Relaxed structures: Pm-3m ZrRh3(100) on P-62m TaN(11-20)

5 cells of ZrRh3(100) on 3 of TaN(11-20), with [02-1] along [0001]; the film is strained by +2.6% and −0.6% in the plane and −0.9% along its normal. The learned potential PET-MAD placed the film on the substrate, for up to three pairs of terminations. DFT then relaxed up to 6 Å on each side of the interface, with the rest of the substrate held and the rest of the film rigid, and the same atoms of each slab alone.

The interface (45 N, 45 Rh, 45 Ta and 15 Zr atoms), relaxed in r2SCAN+rVV10:
150
Lattice="8.7149 0 0 0 8.9941 0 0 0 35.84" pbc="T T F"
Ta 0.001 0.013 6.521
Ta 2.905 0.013 6.521
Ta 5.811 0.013 6.521
N 0.002 4.512 6.776
N 2.907 4.512 6.776
N 5.812 4.512 6.776
Ta 1.455 2.999 6.875
Ta 4.36 2.999 6.875
Ta 7.265 2.999 6.875
Ta 1.452 6.022 6.867
Ta 4.357 6.022 6.867
Ta 7.262 6.022 6.867
N 0.003 1.608 7.715
N 2.908 1.608 7.715
N 5.813 1.608 7.715
N 0 7.407 7.711
N 2.905 7.407 7.711
N 5.81 7.407 7.711
Ta 0 4.498 9.152
Ta 2.905 4.498 9.152
Ta 5.81 4.498 9.152
Ta 1.455 1.494 9.314
Ta 4.36 1.494 9.314
Ta 7.265 1.494 9.314
Ta 1.454 7.506 9.314
Ta 4.359 7.506 9.314
Ta 7.264 7.506 9.314
N 0.001 0.003 9.877
N 2.906 0.003 9.877
N 5.811 0.003 9.877
N 0.001 2.785 10.261
N 2.905 2.785 10.261
N 5.811 2.785 10.261
N 0.002 6.211 10.258
N 2.906 6.211 10.258
N 5.811 6.211 10.258
Ta 0 0 11.875
Ta 2.905 0 11.875
Ta 5.81 0 11.875
Ta 1.452 2.998 11.875
Ta 4.357 2.998 11.875
Ta 7.262 2.998 11.875
Ta 1.452 5.996 11.875
Ta 4.357 5.996 11.875
Ta 7.262 5.996 11.875
N 0 4.497 12.432
N 2.905 4.497 12.432
N 5.81 4.497 12.432
N 0 1.766 12.895
N 2.905 1.766 12.895
N 5.81 1.766 12.895
N 0 7.228 12.895
N 2.905 7.228 12.895
N 5.81 7.228 12.895
Ta 1.451 1.501 14.465
Ta 4.358 1.496 14.467
Ta 7.261 1.496 14.478
Ta 2.905 4.502 14.46
Ta 5.817 4.497 14.475
Ta 8.711 4.505 14.475
Ta 1.456 7.5 14.466
Ta 4.368 7.499 14.478
Ta 7.263 7.496 14.488
N 0.005 0.002 15.026
N 2.909 0.001 15.023
N 5.811 8.992 15.06
N 2.89 2.737 15.445
N 0.002 2.732 15.474
N 5.808 2.724 15.47
N 2.925 6.267 15.463
N 5.817 6.261 15.499
N 8.713 6.277 15.486
Ta 4.34 2.98 17.031
Ta 1.467 6.033 17.021
Ta 1.433 2.999 17.06
Ta 7.274 2.97 17.073
Ta 4.363 5.971 17.067
Ta 7.257 6.008 17.116
Ta 0.021 8.964 17.078
Ta 2.92 8.988 17.069
Ta 5.817 8.992 17.138
N 5.823 4.447 17.642
N 2.908 4.501 17.592
N 0.043 4.54 17.651
N 2.875 1.797 17.913
N 8.696 1.744 18.045
N 2.898 7.226 18.014
N 5.782 1.821 18.066
N 0.031 7.212 18.12
N 5.792 7.165 18.13
Rh 3.121 4.507 19.635
Rh 1.433 8.007 19.624
Rh 4.938 0.893 19.751
Rh 8.394 2.669 19.823
Zr 5.778 3.648 19.776
Zr 0.41 5.294 19.809
Zr 4.089 7.252 19.823
Zr 2.304 1.754 19.922
Rh 6.64 6.315 19.872
Zr 7.54 8.97 19.872
Rh 0.546 0.85 21.704
Rh 6.648 1.804 21.692
Rh 4.045 2.728 21.691
Rh 1.415 3.605 21.716
Rh 7.503 4.474 21.692
Rh 4.892 5.386 21.692
Rh 2.278 6.251 21.668
Rh 8.409 7.195 21.695
Rh 5.788 8.129 21.742
Rh 3.16 8.951 21.664
Zr 7.523 -0.001 23.665
Rh 4.905 0.905 23.657
Zr 2.304 1.782 23.651
Rh 8.397 2.675 23.661
Zr 5.775 3.6 23.672
Rh 3.163 4.492 23.657
Zr 0.551 5.387 23.66
Rh 6.648 6.313 23.657
Zr 4.019 7.186 23.655
Rh 1.414 8.072 23.65
Rh 0.547 0.892 25.58
Rh 6.648 1.793 25.585
Rh 4.033 2.691 25.58
Rh 1.419 3.592 25.585
Rh 7.519 4.49 25.58
Rh 4.905 5.391 25.585
Rh 2.29 6.289 25.58
Rh 8.391 7.189 25.585
Rh 5.776 8.087 25.58
Rh 3.162 8.988 25.585
Rh 4.904 0.893 27.54
Zr 2.291 1.795 27.513
Rh 8.39 2.691 27.54
Zr 5.777 3.594 27.513
Rh 3.161 4.49 27.54
Zr 0.548 5.392 27.513
Rh 6.647 6.289 27.54
Zr 4.034 7.191 27.513
Rh 1.419 8.088 27.54
Zr 7.52 8.99 27.513
Rh 0.551 0.887 29.332
Rh 6.648 1.791 29.337
Rh 4.037 2.686 29.332
Rh 1.419 3.59 29.337
Rh 7.523 4.485 29.332
Rh 4.905 5.388 29.337
Rh 2.294 6.284 29.332
Rh 8.391 7.187 29.337
Rh 5.78 8.083 29.332
Rh 3.162 8.986 29.337

The strained slab of Pm-3m ZrRh3(100) alone (45 Rh and 15 Zr atoms), relaxed in r2SCAN+rVV10:
60
Lattice="8.7149 0 0 0 8.9941 0 0 0 23.04" pbc="T T F"
Zr 7.548 0.002 6.811
Rh 4.934 0.902 6.761
Zr 2.319 1.801 6.811
Rh 8.419 2.7 6.761
Zr 5.805 3.6 6.811
Rh 3.191 4.499 6.761
Zr 0.576 5.399 6.811
Rh 6.677 6.298 6.761
Zr 4.062 7.197 6.811
Rh 1.448 8.097 6.761
Rh 3.191 0.002 8.647
Rh 0.576 0.901 8.642
Rh 6.677 1.801 8.647
Rh 4.062 2.7 8.642
Rh 1.448 3.6 8.647
Rh 7.548 4.499 8.642
Rh 4.934 5.399 8.647
Rh 2.319 6.298 8.642
Rh 8.42 7.197 8.647
Rh 5.805 8.097 8.642
Zr 7.548 0.002 10.585
Rh 4.934 0.901 10.624
Zr 2.319 1.801 10.585
Rh 8.419 2.7 10.624
Zr 5.805 3.6 10.585
Rh 3.19 4.499 10.624
Zr 0.576 5.399 10.585
Rh 6.676 6.298 10.624
Zr 4.062 7.198 10.585
Rh 1.448 8.097 10.624
Rh 3.19 0.003 12.532
Rh 0.576 0.901 12.527
Rh 6.676 1.802 12.532
Rh 4.062 2.7 12.527
Rh 1.447 3.601 12.532
Rh 7.548 4.499 12.527
Rh 4.933 5.399 12.532
Rh 2.319 6.298 12.527
Rh 8.419 7.198 12.532
Rh 5.805 8.096 12.527
Zr 7.548 0.005 14.46
Rh 4.933 0.901 14.487
Zr 2.319 1.804 14.46
Rh 8.419 2.7 14.487
Zr 5.805 3.602 14.46
Rh 3.19 4.499 14.487
Zr 0.576 5.401 14.46
Rh 6.676 6.298 14.487
Zr 4.062 7.2 14.46
Rh 1.447 8.097 14.487
Rh 3.19 0.001 16.284
Rh 0.58 0.896 16.279
Rh 6.676 1.8 16.284
Rh 4.066 2.695 16.279
Rh 1.447 3.599 16.284
Rh 7.551 4.494 16.279
Rh 4.934 5.397 16.284
Rh 2.323 6.293 16.279
Rh 8.419 7.196 16.284
Rh 5.809 8.091 16.279

The interface (45 N, 45 Rh, 45 Ta and 15 Zr atoms), relaxed in r2SCAN+rVV10:
150
Lattice="8.7149 0 0 0 8.9941 0 0 0 35.84" pbc="T T F"
Ta 0.001 0.013 6.527
Ta 2.905 0.013 6.527
Ta 5.811 0.013 6.527
N 0.002 4.512 6.782
N 2.907 4.512 6.782
N 5.812 4.512 6.782
Ta 1.455 2.999 6.881
Ta 4.36 2.999 6.881
Ta 7.265 2.999 6.881
Ta 1.452 6.022 6.873
Ta 4.357 6.022 6.873
Ta 7.262 6.022 6.873
N 0.003 1.608 7.721
N 2.908 1.608 7.721
N 5.813 1.608 7.721
N 0 7.407 7.717
N 2.905 7.407 7.717
N 5.81 7.407 7.717
Ta 0 4.498 9.158
Ta 2.905 4.498 9.158
Ta 5.81 4.498 9.158
Ta 1.455 1.494 9.32
Ta 4.36 1.494 9.32
Ta 7.265 1.494 9.32
Ta 1.454 7.506 9.32
Ta 4.359 7.506 9.32
Ta 7.264 7.506 9.32
N 0.001 0.003 9.883
N 2.906 0.003 9.883
N 5.811 0.003 9.883
N 0.001 2.785 10.267
N 2.905 2.785 10.267
N 5.811 2.785 10.267
N 0.002 6.211 10.264
N 2.906 6.211 10.264
N 5.811 6.211 10.264
Ta 0 0 11.881
Ta 2.905 0 11.881
Ta 5.81 0 11.881
Ta 1.452 2.998 11.881
Ta 4.357 2.998 11.881
Ta 7.262 2.998 11.881
Ta 1.452 5.996 11.881
Ta 4.357 5.996 11.881
Ta 7.262 5.996 11.881
N 0 4.497 12.438
N 2.905 4.497 12.438
N 5.81 4.497 12.438
N 0 1.766 12.901
N 2.905 1.766 12.901
N 5.81 1.766 12.901
N 0 7.228 12.901
N 2.905 7.228 12.901
N 5.81 7.228 12.901
Ta 1.449 1.499 14.484
Ta 4.355 1.501 14.478
Ta 7.261 1.497 14.481
Ta 2.907 4.5 14.473
Ta 5.809 4.504 14.474
Ta 8.714 4.497 14.476
Ta 1.454 7.497 14.487
Ta 4.364 7.5 14.481
Ta 7.268 7.497 14.491
N 2.904 0.002 15.043
N 5.816 0.001 15.049
N 0.003 0 15.072
N 2.906 2.739 15.467
N 5.793 2.739 15.461
N 8.708 2.73 15.473
N 2.922 6.264 15.47
N 5.818 6.266 15.488
N 8.714 6.258 15.479
Ta 2.897 0.017 17.102
Ta 5.824 0.004 17.105
Ta 1.434 2.995 17.07
Ta 4.344 3.004 17.084
Ta 7.25 2.997 17.058
Ta 1.464 5.998 17.069
Ta 4.36 6.015 17.076
Ta 7.27 6.008 17.104
Ta 0.031 0.001 17.163
N 2.911 4.52 17.633
N 5.818 4.501 17.633
N 8.706 4.476 17.647
N 2.877 1.815 17.949
N 5.798 1.793 17.926
N 0.043 7.176 17.989
N 2.908 7.231 17.974
N 5.792 7.244 18.026
N 8.668 1.827 18.051
Rh 4.169 7.769 19.511
Rh 8.611 3.338 19.586
Rh 7.648 0.603 19.66
Rh 5.887 4.281 19.693
Rh 3.198 5.018 19.675
Rh 0.584 6.16 19.725
Rh 1.573 8.731 19.695
Rh 5.146 1.641 19.774
Rh 2.547 2.334 19.825
Rh 6.753 6.888 19.77
Zr 3.322 0.533 21.602
Rh 0.709 1.543 21.59
Zr 6.845 2.479 21.59
Rh 4.187 3.349 21.641
Zr 1.536 4.228 21.625
Rh 7.672 5.128 21.608
Zr 5.027 6.028 21.596
Rh 2.429 6.879 21.576
Zr 8.53 7.894 21.611
Rh 5.92 8.758 21.592
Rh 5.053 1.534 23.528
Rh 2.439 2.421 23.535
Rh 5.93 4.235 23.54
Rh 0.687 6.037 23.544
Rh 6.789 6.947 23.539
Rh 4.175 7.818 23.549
Rh 1.569 8.723 23.545
Rh 7.669 0.649 23.553
Rh 8.543 3.331 23.56
Rh 3.306 5.134 23.556
Zr 3.307 0.635 25.463
Rh 0.694 1.533 25.482
Zr 6.793 2.434 25.463
Rh 4.18 3.332 25.482
Zr 1.564 4.233 25.463
Rh 7.666 5.13 25.482
Zr 5.05 6.032 25.463
Rh 2.437 6.929 25.482
Zr 8.536 7.831 25.463
Rh 5.923 8.728 25.482
Rh 7.665 0.633 27.433
Rh 5.052 1.533 27.431
Rh 2.436 2.432 27.433
Rh 8.538 3.332 27.431
Rh 5.922 4.231 27.433
Rh 3.309 5.131 27.431
Rh 0.693 6.03 27.433
Rh 6.795 6.93 27.431
Rh 4.179 7.828 27.433
Rh 1.566 8.729 27.431
Zr 3.309 0.634 29.249
Zr 6.795 2.433 29.249
Zr 1.567 4.231 29.249
Zr 5.052 6.03 29.249
Zr 8.539 7.829 29.249
Rh 0.695 1.532 29.325
Rh 4.181 3.331 29.325
Rh 7.667 5.13 29.325
Rh 2.438 6.929 29.325
Rh 5.924 8.727 29.325

The strained slab of Pm-3m ZrRh3(100) alone (45 Rh and 15 Zr atoms), relaxed in r2SCAN+rVV10:
60
Lattice="8.7149 0 0 0 8.9941 0 0 0 23.04" pbc="T T F"
Rh 7.678 0.654 6.727
Rh 5.064 1.553 6.727
Rh 2.449 2.453 6.727
Rh 8.55 3.352 6.727
Rh 5.936 4.252 6.727
Rh 3.321 5.151 6.727
Rh 0.706 6.051 6.727
Rh 6.807 6.949 6.727
Rh 4.192 7.85 6.727
Rh 1.578 8.748 6.727
Zr 3.321 0.654 8.533
Zr 6.807 2.453 8.533
Zr 1.578 4.252 8.533
Zr 5.063 6.051 8.533
Zr 8.55 7.85 8.533
Rh 0.706 1.554 8.605
Rh 4.192 3.353 8.605
Rh 7.678 5.151 8.605
Rh 2.449 6.95 8.605
Rh 5.935 8.749 8.605
Rh 7.678 0.655 10.501
Rh 5.064 1.554 10.501
Rh 2.449 2.453 10.501
Rh 8.55 3.352 10.501
Rh 5.935 4.252 10.501
Rh 3.321 5.151 10.501
Rh 0.706 6.051 10.501
Rh 6.807 6.95 10.501
Rh 4.192 7.85 10.501
Rh 1.578 8.749 10.501
Zr 3.32 0.656 12.422
Rh 0.707 1.553 12.441
Zr 6.806 2.454 12.422
Rh 4.193 3.352 12.441
Zr 1.577 4.253 12.422
Rh 7.679 5.151 12.441
Zr 5.063 6.052 12.422
Rh 2.45 6.949 12.441
Zr 8.549 7.851 12.422
Rh 5.936 8.748 12.441
Rh 7.678 0.654 14.392
Rh 5.065 1.554 14.39
Rh 2.449 2.452 14.392
Rh 8.551 3.352 14.39
Rh 5.935 4.251 14.392
Rh 3.322 5.151 14.39
Rh 0.706 6.05 14.392
Rh 6.808 6.95 14.39
Rh 4.192 7.849 14.392
Rh 1.579 8.749 14.39
Zr 3.322 0.654 16.209
Zr 6.809 2.453 16.209
Zr 1.579 4.252 16.209
Zr 5.066 6.051 16.209
Zr 8.551 7.849 16.209
Rh 0.708 1.553 16.285
Rh 4.194 3.352 16.285
Rh 7.68 5.15 16.285
Rh 2.451 6.949 16.285
Rh 5.937 8.748 16.285
